Relaxed surfaces of CuNaO2 (C2/m)

Miller indices refer to the conventional cell with roughly a = 6.4 Å, b = 2.8 Å, c = 6.1 Å, beta = 120.8°. A slab's termination, or an adsorbate's site, needn't be the most stable one. Unless it was free, the lattice is the bulk crystal's, which may come from another functional.

A (001) slab (6 Cu, 6 Na and 12 O atoms), relaxed in r2SCAN:
24
Lattice="3.473 0 0 -1.3281 5.0195 0 0 0 30.486" pbc="T T F"
Na -0.265 3.132 7.794
O 1.454 2.361 8.844
O -1.057 4.885 8.83
Cu 0.625 1.208 10.005
Cu 1.659 3.746 10.031
O 3.295 0.087 11.203
O 0.898 2.569 11.205
Na 2.654 1.834 12.627
Na 0.251 4.342 12.633
O 0.937 1.083 14.057
O 2.009 3.594 14.056
Cu 1.23 2.443 15.243
Cu -1.171 4.953 15.243
O 0.449 1.293 16.429
O 1.522 3.801 16.43
Na 2.206 0.541 17.859
Na -0.193 3.053 17.853
O 1.565 2.288 19.283
O -0.839 4.826 19.281
Cu 0.761 1.167 20.481
Cu 1.872 3.649 20.455
O 3.405 0.014 21.642
O 1.115 2.51 21.656
Na 0.324 4.264 22.692
